Relaxed structures from a DFT study of the reaction HCl* → Cl* + H* on Si-terminated CoSi2(111) precovered with 10.8 O per nm²

They can include metastable forms and reference structures, such as a clean host or a free molecule. Learned potentials proposed many of the starting structures, and made any amorphous part.

A slab (Co36O12Si72), relaxed in rev-vdW-DF2 with the first 54 atoms held:
120
Lattice="11.3475 0 0 -5.6737 9.8272 0 0 0 27.5" pbc="T T F"
Si 0 2.184 6
Si 3.783 2.184 6
Si 7.565 2.184 6
Si -1.891 5.46 6
Si 1.891 5.46 6
Si 5.674 5.46 6
Si -3.782 8.735 6
Si 0 8.735 6
Si 3.783 8.735 6
Co 1.891 1.092 6.772
Co 5.674 1.092 6.772
Co 9.456 1.092 6.772
Co 0 4.368 6.772
Co 3.783 4.368 6.772
Co 7.565 4.368 6.772
Co -1.891 7.643 6.772
Co 1.891 7.643 6.772
Co 5.674 7.643 6.772
Si 0 0 7.544
Si 3.783 0 7.544
Si 7.565 0 7.544
Si -1.891 3.276 7.544
Si 1.891 3.276 7.544
Si 5.674 3.276 7.544
Si -3.783 6.552 7.544
Si 0 6.552 7.544
Si 3.783 6.552 7.544
Si 1.891 1.092 9.088
Si 5.674 1.092 9.088
Si 9.456 1.092 9.088
Si 0 4.368 9.088
Si 3.783 4.368 9.088
Si 7.565 4.368 9.088
Si -1.891 7.643 9.088
Si 1.891 7.643 9.088
Si 5.674 7.643 9.088
Co 0 0 9.861
Co 3.783 0 9.861
Co 7.565 0 9.861
Co -1.891 3.276 9.861
Co 1.891 3.276 9.861
Co 5.674 3.276 9.861
Co -3.783 6.552 9.861
Co 0 6.552 9.861
Co 3.783 6.552 9.861
Si 0 2.184 10.633
Si 3.783 2.184 10.633
Si 7.565 2.184 10.633
Si -1.891 5.46 10.633
Si 1.891 5.46 10.633
Si 5.674 5.46 10.633
Si -3.782 8.735 10.633
Si 0 8.735 10.633
Si 3.783 8.735 10.633
Si 7.58 0.01 12.149
Si 5.65 3.309 12.147
Si 0.019 0.033 12.179
Si -1.864 3.273 12.17
Si 1.867 3.262 12.173
Si 0.059 6.531 12.173
Si 3.843 6.542 12.16
Si 7.556 6.54 12.204
Si -1.881 9.79 12.167
Co 3.783 2.186 12.898
Co 7.527 2.239 12.887
Co -1.84 5.466 12.929
Co 3.821 8.767 12.927
Co 1.975 5.452 12.956
Co 0.062 8.7 12.961
Co -3.785 8.752 13.047
Co -0.048 2.197 13.145
Co 5.661 5.404 13.116
Si 5.641 1.096 13.547
Si 1.908 1.123 13.632
Si 9.326 1.096 13.716
Si 0.04 4.413 13.727
Si -1.854 7.623 13.691
Si 2.002 7.627 13.706
Si 5.648 7.633 13.739
Si 7.678 4.375 13.754
Si 3.778 4.268 13.878
Si 7.244 2.242 15.113
Si 1.94 5.464 15.171
Si 0.28 8.542 15.227
Si 3.811 8.917 15.218
Si 3.665 2.137 15.275
Si -1.763 5.393 15.286
Si -3.931 8.559 15.267
Si -0.759 2.373 15.392
Si 5.961 5.244 15.355
Co 1.335 1.906 15.704
Co 5.522 0.846 15.795
Co 8.901 1.121 16.036
Co 0.208 4.365 16.044
Co 5.415 7.33 15.985
Co -1.864 7.636 15.982
Co 2.159 7.476 16.06
Co 7.855 4.103 16.206
O 1.418 0.058 16.374
Co 2.768 3.887 16.419
Si 0.044 6.573 16.68
Si -1.428 9.504 17.045
Si -3.84 7.058 17.135
O 3.807 7.009 17.179
Si 4.223 5.405 17.298
Si 6.431 1.544 17.551
Si 0.441 2.474 17.826
O 1.39 3.82 17.831
O 7.685 5.55 17.771
O 8.048 1.345 18.033
Si -3.972 9.738 18.042
Si 8.762 2.923 18.113
O 3.303 0.204 18.294
O 5.762 2.757 18.391
Si 6.634 4.244 18.358
O -4.268 8.162 18.361
O -1.019 2.82 18.538
O 5.29 5.202 18.572
O 0.851 1.108 18.714
O 7.907 3.692 19.321
